Relaxed structures from a DFT study of these cases:
- the reaction Ca* + F* + Hhfac(g) → Ca(hfac)* + HF(g) at a top Ca atom (originally bonded to 7 F) on CaF2(111)
- the reaction Ca(hfac)* + F* → Ca vacancy + CaF(hfac)(g) at a top Ca atom (originally bonded to 7 F) on CaF2(111)
- the reaction Ca* + 2 F* → Ca vacancy + CaF2(g) at a top Ca atom (originally bonded to 7 F) on CaF2(111)
- the reaction Ca* + 2 F* + Hhfac(g) → Ca vacancy + CaF(hfac)(g) + HF(g) at a top Ca atom (originally bonded to 7 F) on CaF2(111)
- the etch reaction CaF2(s) + Hhfac(g) → CaF(hfac)(g) + HF(g) of bulk CaF2 (Fm-3m)
- a top Ca atom (originally bonded to 7 F) carrying 1 hfac (the surface has 1 F fewer) on CaF2(111)

They can include metastable forms and reference structures, such as a clean host or a free molecule. Learned potentials proposed many of the starting structures, and made any amorphous part.

A slab (C5Ca36F77HO2), relaxed in r2SCAN+rVV10 with the first 24 atoms held:
121
Lattice="13.2681 0 0 6.634 11.4905 0 0 0 27.5" pbc="T T F"
F -0.001 0 6.001
F 6.634 0 6
F 3.317 1.915 6
F 9.951 1.915 6.001
F 6.633 3.83 6
F 13.267 3.83 6.002
F 3.317 5.744 6
F 9.951 5.745 6
F 6.634 7.66 6.001
F 13.268 7.66 6.001
F 9.951 9.575 6.001
F 16.585 9.576 6.001
Ca 2.211 -0.001 6.802
Ca 8.845 0 6.802
Ca 5.528 1.914 6.802
Ca 12.162 1.915 6.802
Ca 2.211 3.83 6.802
Ca 8.845 3.83 6.802
Ca 5.528 5.745 6.802
Ca 12.162 5.745 6.802
Ca 8.845 7.66 6.802
Ca 15.479 7.66 6.802
Ca 5.528 9.575 6.802
Ca 12.162 9.575 6.802
F 4.428 0.009 7.593
F 1.107 1.911 7.588
F 7.74 1.917 7.589
F 4.425 3.831 7.589
F 11.057 3.824 7.588
F 14.372 5.743 7.587
F 7.746 5.756 7.608
F 11.051 7.659 7.597
F 17.683 7.657 7.589
F 7.742 9.57 7.595
F 14.369 9.574 7.589
F 17.689 11.487 7.588
F 8.836 0 9.129
F 5.547 1.946 9.146
F 12.17 1.896 9.132
F 2.216 3.824 9.129
F 8.839 3.841 9.133
F 5.542 5.745 9.132
F 12.159 5.741 9.132
F 15.455 7.657 9.135
F 5.526 9.569 9.131
F 12.157 9.572 9.132
F 8.846 11.484 9.131
F 8.847 7.664 9.159
Ca 4.43 0.012 9.912
Ca 1.112 1.897 9.921
Ca 7.747 1.929 9.924
Ca 4.432 3.844 9.923
Ca 11.063 3.811 9.909
Ca 14.367 5.739 9.922
Ca 11.05 7.655 9.937
Ca 17.671 7.656 9.909
Ca 7.737 9.57 9.932
Ca 14.354 9.572 9.922
Ca 17.688 11.482 9.921
Ca 7.758 5.776 9.961
F 6.635 0.012 10.701
F 3.328 1.923 10.699
F 9.942 1.911 10.69
F 13.279 3.809 10.694
F 3.321 5.736 10.688
F 9.968 5.705 10.726
F 13.232 7.649 10.744
F 6.592 7.653 10.726
F 9.966 9.601 10.714
F 16.561 9.574 10.695
F 6.639 11.46 10.736
F 6.679 3.906 10.775
F 4.437 0.026 12.24
F 11.031 0.01 12.229
F 1.129 1.874 12.246
F 7.737 1.929 12.248
F 4.439 3.836 12.248
F 11.088 3.752 12.235
F 14.402 5.728 12.226
F 17.613 7.651 12.236
F 14.326 9.574 12.249
F 10.953 7.659 12.273
F 7.78 9.501 12.253
F 7.858 5.946 12.428
Ca 6.633 0.023 13.036
Ca 3.339 1.928 13.034
Ca 9.959 1.88 13.036
Ca 13.316 3.766 13.02
Ca 16.555 5.736 13.036
Ca 9.981 9.642 13.039
Ca 16.509 9.583 13.022
Ca 6.654 3.862 13.075
Ca 10.083 5.625 13.072
Ca 13.237 7.639 13.094
Ca 6.473 7.719 13.069
Ca 6.632 11.454 13.091
F 12.269 5.634 13.744
F 2.261 0.008 13.818
F 8.818 0.003 13.836
F 5.545 1.943 13.847
F 12.179 1.877 13.839
F 2.231 3.809 13.835
F 8.866 3.8 13.827
F 5.497 5.752 13.827
F 15.441 7.655 13.839
F 12.137 9.617 13.821
F 18.653 9.606 13.755
O 7.89 8.626 14.739
O 10.174 7.234 14.79
F 12.766 7.642 15.764
C 10.39 7.876 15.835
C 8.313 9.106 15.811
F 6.894 11.032 15.755
C 9.561 8.859 16.394
C 11.689 7.495 16.576
C 7.317 10.02 16.553
F 11.645 6.21 16.943
F 6.234 9.318 16.905
H 9.845 9.356 17.307
F 11.919 8.234 17.665
F 7.827 10.581 17.653

A slab (C5Ca36F77HO2), relaxed in r2SCAN+rVV10 with the first 24 atoms held:
121
Lattice="13.2681 0 0 6.634 11.4905 0 0 0 27.5" pbc="T T F"
F -0.001 0 6.001
F 6.634 0 6
F 3.317 1.915 6
F 9.951 1.915 6.001
F 6.633 3.83 6
F 13.267 3.83 6.002
F 3.317 5.744 6
F 9.951 5.745 6
F 6.634 7.66 6.001
F 13.268 7.66 6.001
F 9.951 9.575 6.001
F 16.585 9.576 6.001
Ca 2.211 -0.001 6.802
Ca 8.845 0 6.802
Ca 5.528 1.914 6.802
Ca 12.162 1.915 6.802
Ca 2.211 3.83 6.802
Ca 8.845 3.83 6.802
Ca 5.528 5.745 6.802
Ca 12.162 5.745 6.802
Ca 8.845 7.66 6.802
Ca 15.479 7.66 6.802
Ca 5.528 9.575 6.802
Ca 12.162 9.575 6.802
F 4.41 -0.001 7.608
F 11.046 -0.001 7.594
F 1.109 1.91 7.595
F 7.737 1.914 7.589
F 4.428 3.835 7.589
F 11.059 3.827 7.588
F 7.742 5.745 7.587
F 14.377 5.744 7.587
F 4.425 7.662 7.589
F 11.061 7.656 7.588
F 7.744 9.58 7.597
F 14.371 9.576 7.589
F 8.808 -0.001 9.146
F 5.521 1.903 9.131
F 12.167 1.911 9.131
F 2.217 3.829 9.131
F 8.848 3.822 9.129
F 12.175 5.728 9.132
F 5.542 5.764 9.135
F 8.85 7.661 9.132
F 15.483 7.667 9.129
F 5.534 9.578 9.132
F 12.155 9.585 9.132
F 2.206 0 9.159
Ca 11.042 -0.001 9.913
Ca 1.111 1.915 9.932
Ca 7.722 1.913 9.923
Ca 4.435 3.845 9.909
Ca 11.068 3.815 9.921
Ca 7.748 5.747 9.922
Ca 14.382 5.743 9.921
Ca 11.07 7.644 9.908
Ca 4.435 7.675 9.923
Ca 7.747 9.578 9.937
Ca 14.357 9.575 9.924
Ca 11.02 11.489 9.96
F 13.237 -0.001 10.715
F 3.344 1.947 10.726
F 9.938 1.909 10.7
F 6.638 3.821 10.689
F 13.291 3.811 10.736
F 9.963 5.724 10.694
F 3.33 5.765 10.695
F 6.661 7.686 10.745
F 13.276 7.666 10.69
F 9.977 9.54 10.725
F 16.574 9.58 10.701
F 6.545 -0.001 10.775
F 11.026 0 12.241
F 7.725 1.904 12.248
F 11.081 3.789 12.246
F 4.468 3.892 12.236
F 7.739 5.712 12.226
F 14.378 5.772 12.229
F 11.108 7.594 12.234
F 4.447 7.701 12.25
F 14.362 9.585 12.248
F 1.148 1.844 12.252
F 7.793 9.664 12.274
F 10.822 11.488 12.427
Ca 13.195 0.007 13.04
Ca 9.927 1.902 13.035
Ca 6.655 3.851 13.036
Ca 9.982 5.671 13.02
Ca 16.616 5.815 13.023
Ca 13.292 7.635 13.036
Ca 16.565 9.588 13.036
Ca 6.594 -0.001 13.076
Ca 3.345 2.083 13.068
Ca 13.3 3.814 13.09
Ca 6.667 7.677 13.094
Ca 9.988 9.401 13.072
F 8.888 7.511 13.743
F 8.812 0 13.847
F 5.536 1.944 13.826
F 12.13 1.877 13.818
F 8.854 3.802 13.834
F 15.523 3.968 13.756
F 12.186 5.712 13.839
F 5.551 5.775 13.839
F 15.489 7.685 13.835
F 12.177 9.542 13.827
F 18.773 9.618 13.821
O 1.851 1.303 14.736
O 8.547 10.121 14.793
C 1.223 1.18 15.808
F 13.534 3.372 15.755
F 6.897 8.08 15.762
C 7.878 10.257 15.835
C 7.441 11.467 16.39
C 14.202 2.5 16.551
C 7.557 8.943 16.577
F 2.086 3.085 16.897
F 8.69 8.341 16.951
H 6.867 11.472 17.301
F 13.466 2.34 17.655
F 6.795 9.114 17.661

A slab (C5Ca36F77HO2), relaxed in r2SCAN+rVV10 with the first 24 atoms held:
121
Lattice="13.2681 0 0 6.634 11.4905 0 0 0 27.5" pbc="T T F"
F -0.001 0 6.001
F 6.634 0 6
F 3.317 1.915 6
F 9.951 1.915 6.001
F 6.633 3.83 6
F 13.267 3.83 6.002
F 3.317 5.744 6
F 9.951 5.745 6
F 6.634 7.66 6.001
F 13.268 7.66 6.001
F 9.951 9.575 6.001
F 16.585 9.576 6.001
Ca 2.211 -0.001 6.802
Ca 8.845 0 6.802
Ca 5.528 1.914 6.802
Ca 12.162 1.915 6.802
Ca 2.211 3.83 6.802
Ca 8.845 3.83 6.802
Ca 5.528 5.745 6.802
Ca 12.162 5.745 6.802
Ca 8.845 7.66 6.802
Ca 15.479 7.66 6.802
Ca 5.528 9.575 6.802
Ca 12.162 9.575 6.802
F 4.409 -0.001 7.608
F 11.045 0 7.593
F 1.11 1.91 7.599
F 7.737 1.914 7.587
F 4.428 3.834 7.587
F 11.059 3.827 7.587
F 7.742 5.745 7.586
F 14.376 5.745 7.586
F 4.425 7.664 7.589
F 11.062 7.655 7.59
F 7.742 9.58 7.597
F 14.37 9.576 7.589
F 5.521 1.902 9.131
F 12.168 1.911 9.131
F 2.217 3.829 9.132
F 8.85 3.822 9.127
F 12.177 5.726 9.134
F 5.541 5.764 9.133
F 8.85 7.663 9.131
F 15.482 7.667 9.128
F 5.533 9.579 9.133
F 12.152 9.586 9.133
F 15.442 11.489 9.144
F 8.84 11.488 9.161
Ca 1.114 1.91 9.939
Ca 7.723 1.913 9.921
Ca 4.437 3.846 9.906
Ca 11.07 3.814 9.917
Ca 7.748 5.748 9.919
Ca 14.383 5.744 9.921
Ca 11.067 7.649 9.913
Ca 4.434 7.675 9.923
Ca 7.746 9.577 9.937
Ca 14.356 9.575 9.924
Ca 17.674 11.489 9.91
Ca 11.021 11.487 9.962
F 13.234 0.003 10.714
F 3.343 1.948 10.722
F 9.941 1.908 10.696
F 6.643 3.822 10.683
F 13.298 3.802 10.742
F 9.965 5.726 10.69
F 3.329 5.766 10.693
F 6.66 7.684 10.741
F 13.274 7.667 10.688
F 9.972 9.542 10.736
F 16.57 9.579 10.701
F 13.181 11.489 10.773
F 7.732 1.904 12.243
F 11.081 3.789 12.239
F 4.479 3.9 12.228
F 7.742 5.712 12.221
F 14.374 5.777 12.226
F 11.104 7.607 12.237
F 4.446 7.702 12.249
F 17.654 11.484 12.24
F 1.16 1.819 12.289
F 14.357 9.584 12.251
F 7.782 9.666 12.268
F 10.831 11.486 12.425
Ca 9.927 1.902 13.032
Ca 6.663 3.853 13.032
Ca 9.986 5.672 13.012
Ca 16.616 5.815 13.021
Ca 13.286 7.639 13.036
Ca 16.557 9.584 13.04
Ca 19.809 11.488 13.036
Ca 3.373 2.087 13.062
Ca 13.299 3.818 13.083
Ca 6.669 7.673 13.093
Ca 9.97 9.413 13.094
Ca 13.228 11.489 13.076
F 15.522 3.962 13.736
F 8.896 7.507 13.729
F 8.811 -0.001 13.847
F 5.556 1.948 13.82
F 12.133 1.88 13.807
F 8.859 3.804 13.832
F 12.184 5.713 13.835
F 5.553 5.775 13.835
F 15.485 7.683 13.836
F 12.166 9.545 13.837
F 18.759 9.613 13.837
O 2.052 1.26 14.791
O 8.415 10.048 14.82
F 13.577 3.385 15.706
F 6.899 8.006 15.69
C 1.293 1.204 15.779
C 7.651 10.286 15.773
C 0.674 0.057 16.284
C 14.306 2.549 16.495
C 7.072 9.061 16.517
F 2.194 3.161 16.756
H 13.266 0.131 17.121
F 5.893 9.312 17.095
F 7.927 8.667 17.472
F 13.63 2.419 17.64

A slab (C5Ca36F77HO2), relaxed in r2SCAN+rVV10 with the first 24 atoms held:
121
Lattice="13.2681 0 0 6.634 11.4905 0 0 0 27.5" pbc="T T F"
F -0.001 0 6.001
F 6.634 0 6
F 3.317 1.915 6
F 9.951 1.915 6.001
F 6.633 3.83 6
F 13.267 3.83 6.002
F 3.317 5.744 6
F 9.951 5.745 6
F 6.634 7.66 6.001
F 13.268 7.66 6.001
F 9.951 9.575 6.001
F 16.585 9.576 6.001
Ca 2.211 -0.001 6.802
Ca 8.845 0 6.802
Ca 5.528 1.914 6.802
Ca 12.162 1.915 6.802
Ca 2.211 3.83 6.802
Ca 8.845 3.83 6.802
Ca 5.528 5.745 6.802
Ca 12.162 5.745 6.802
Ca 8.845 7.66 6.802
Ca 15.479 7.66 6.802
Ca 5.528 9.575 6.802
Ca 12.162 9.575 6.802
F 4.412 0.001 7.606
F 11.046 0.001 7.592
F 1.113 1.906 7.606
F 7.738 1.916 7.586
F 4.425 3.834 7.587
F 11.058 3.828 7.588
F 7.742 5.747 7.588
F 14.375 5.744 7.588
F 11.063 7.652 7.593
F 17.69 7.663 7.588
F 7.742 9.579 7.59
F 14.37 9.576 7.588
F 8.812 0.001 9.142
F 5.525 1.913 9.132
F 12.175 1.915 9.131
F 2.21 3.825 9.133
F 8.851 3.83 9.129
F 12.181 5.717 9.143
F 5.537 5.76 9.129
F 8.849 7.664 9.131
F 15.474 7.663 9.129
F 12.155 9.585 9.132
F 18.796 9.58 9.13
F 8.843 11.486 9.159
Ca 11.039 0.002 9.909
Ca 7.73 1.92 9.92
Ca 11.068 3.815 9.92
Ca 4.434 3.851 9.908
Ca 14.382 5.738 9.923
Ca 7.746 5.755 9.922
Ca 11.066 7.65 9.914
Ca 17.693 7.669 9.923
Ca 7.738 9.572 9.921
Ca 14.354 9.576 9.92
Ca 4.396 0.005 9.955
Ca 1.124 1.894 9.956
F 13.233 0.008 10.716
F 9.954 1.916 10.689
F 3.342 1.957 10.72
F 6.645 3.838 10.693
F 9.965 5.734 10.697
F 16.583 5.756 10.695
F 6.64 7.674 10.728
F 13.267 7.66 10.694
F 9.974 9.552 10.721
F 16.565 9.579 10.695
F 6.562 0.007 10.76
F 13.311 3.768 10.765
F 11.003 0.004 12.237
F 7.766 1.92 12.226
F 11.077 3.808 12.245
F 4.473 3.919 12.238
F 7.758 5.754 12.239
F 14.365 5.762 12.234
F 11.082 7.628 12.243
F 17.682 7.672 12.238
F 7.77 9.624 12.217
F 14.339 9.579 12.244
F 4.228 0.007 12.384
F 1.214 1.743 12.392
Ca 9.933 1.912 13.035
Ca 6.68 3.874 13.032
Ca 9.977 5.708 13.028
Ca 16.598 5.8 13.038
Ca 13.27 7.644 13.038
Ca 16.533 9.575 13.027
Ca 19.789 11.434 13.042
Ca 6.605 0.008 13.066
Ca 3.425 2.089 13.073
Ca 13.29 3.808 13.07
Ca 6.65 7.69 13.094
Ca 9.95 9.469 13.06
F 8.807 0.001 13.836
F 12.152 1.893 13.824
F 5.624 1.968 13.763
F 8.868 3.829 13.835
F 15.481 3.921 13.784
F 12.18 5.715 13.841
F 5.554 5.787 13.839
F 8.895 7.59 13.791
F 15.462 7.675 13.837
F 12.144 9.559 13.832
F 18.702 9.57 13.773
O 8.172 10.457 14.648
O 3.058 1.221 15.144
F 7.046 8.297 15.757
C 8.115 10.443 15.907
C 2.836 0.924 16.325
C 7.162 9.397 16.53
F 5.934 9.924 16.665
C 8.741 11.308 16.795
F 4.716 2.095 17.162
F 2.804 3.115 17.201
C 3.401 1.923 17.356
F 7.565 8.987 17.738
H 8.614 11.168 17.856
F 3.221 1.536 18.628

A molecule (C5CaF7HO2), relaxed in r2SCAN+rVV10:
16
C5CaF7HO2
Ca -0.884 0.903 -2.72
F -1.471 1.499 -4.507
O -1.725 0.334 -0.704
C -1.17 -0.034 0.359
C -2.157 -0.323 1.505
F -2.873 0.776 1.779
F -1.556 -0.714 2.637
F -3.01 -1.29 1.138
C 0.197 -0.202 0.603
C 1.165 0.038 -0.376
C 2.645 -0.174 -0.007
F 2.822 -0.593 1.253
F 3.32 0.974 -0.158
F 3.192 -1.086 -0.823
O 0.989 0.418 -1.559
H 0.515 -0.526 1.579

A molecule (C5CaF7HO2), relaxed in r2SCAN+rVV10:
16
C5CaF7HO2
Ca 1.264 -2.36 1.372
F 2.335 -3.176 2.807
O 1.69 -0.837 -0.231
C 1.004 0.106 -0.694
C 1.717 0.908 -1.798
F 2.044 0.094 -2.812
F 2.848 1.442 -1.318
F 0.971 1.903 -2.295
C -0.292 0.483 -0.331
C -1.022 -0.202 0.644
C -2.452 0.276 0.958
F -3.321 -0.723 0.751
F -2.838 1.318 0.209
F -2.539 0.639 2.244
O -0.661 -1.195 1.32
H -0.747 1.325 -0.827
